Relaxed surfaces of Tb2Mg (I4/mmm)

Miller indices refer to the conventional cell with roughly a = 3.7 Å, c = 13.0 Å. A slab's termination, or an adsorbate's site, needn't be the most stable one. Unless it was free, the lattice is the bulk crystal's, which may come from another functional.

A (103) slab (4 Mg and 8 Tb atoms, net moment 0.4 μB), relaxed in RPBE:
12
Lattice="3.7423 0 0 -1.8712 8.5926 0 0 0 24.0234" pbc="T T F"
Mg 1.871 3.759 7.686
Tb 0 6.548 7.69
Tb 0 0.946 8.113
Tb 0 3.911 10.437
Tb 1.871 6.918 10.554
Mg 1.871 1.117 10.759
Mg 0 7.547 13.265
Tb 0 1.746 13.47
Tb 1.871 4.753 13.586
Tb 1.871 7.718 15.911
Tb 1.871 2.116 16.333
Mg 0 4.905 16.337

A (103) slab with S added as an adsorbate (8 Mg, 1 S and 16 Tb atoms, net moment 0.3 μB), relaxed in RPBE with the first 12 atoms held:
25
Lattice="7.4846 0 0 -1.8712 8.5926 0 0 0 24.0234" pbc="T T F"
Mg 1.871 3.759 6.436
Mg 5.614 3.759 6.436
Tb 0 6.548 6.44
Tb 3.742 6.548 6.44
Tb 0 0.946 6.863
Tb 3.743 0.946 6.863
Tb 0 3.911 9.187
Tb 3.742 3.911 9.187
Tb 1.871 6.918 9.304
Tb 5.613 6.918 9.304
Mg 1.871 1.117 9.509
Mg 5.614 1.117 9.509
Mg 0 7.539 12.042
Mg 3.746 7.544 12.025
Tb 0.004 1.731 12.227
Tb 3.743 1.725 12.222
Tb 5.601 4.73 12.33
Tb 1.891 4.767 12.306
Tb 1.863 7.734 14.747
Tb 5.627 7.72 14.759
Tb 5.614 2.172 15.023
Mg 0.023 4.89 15.026
Mg 3.727 4.929 15.052
Tb 1.876 2.13 15.192
S 0.001 8.417 16.566
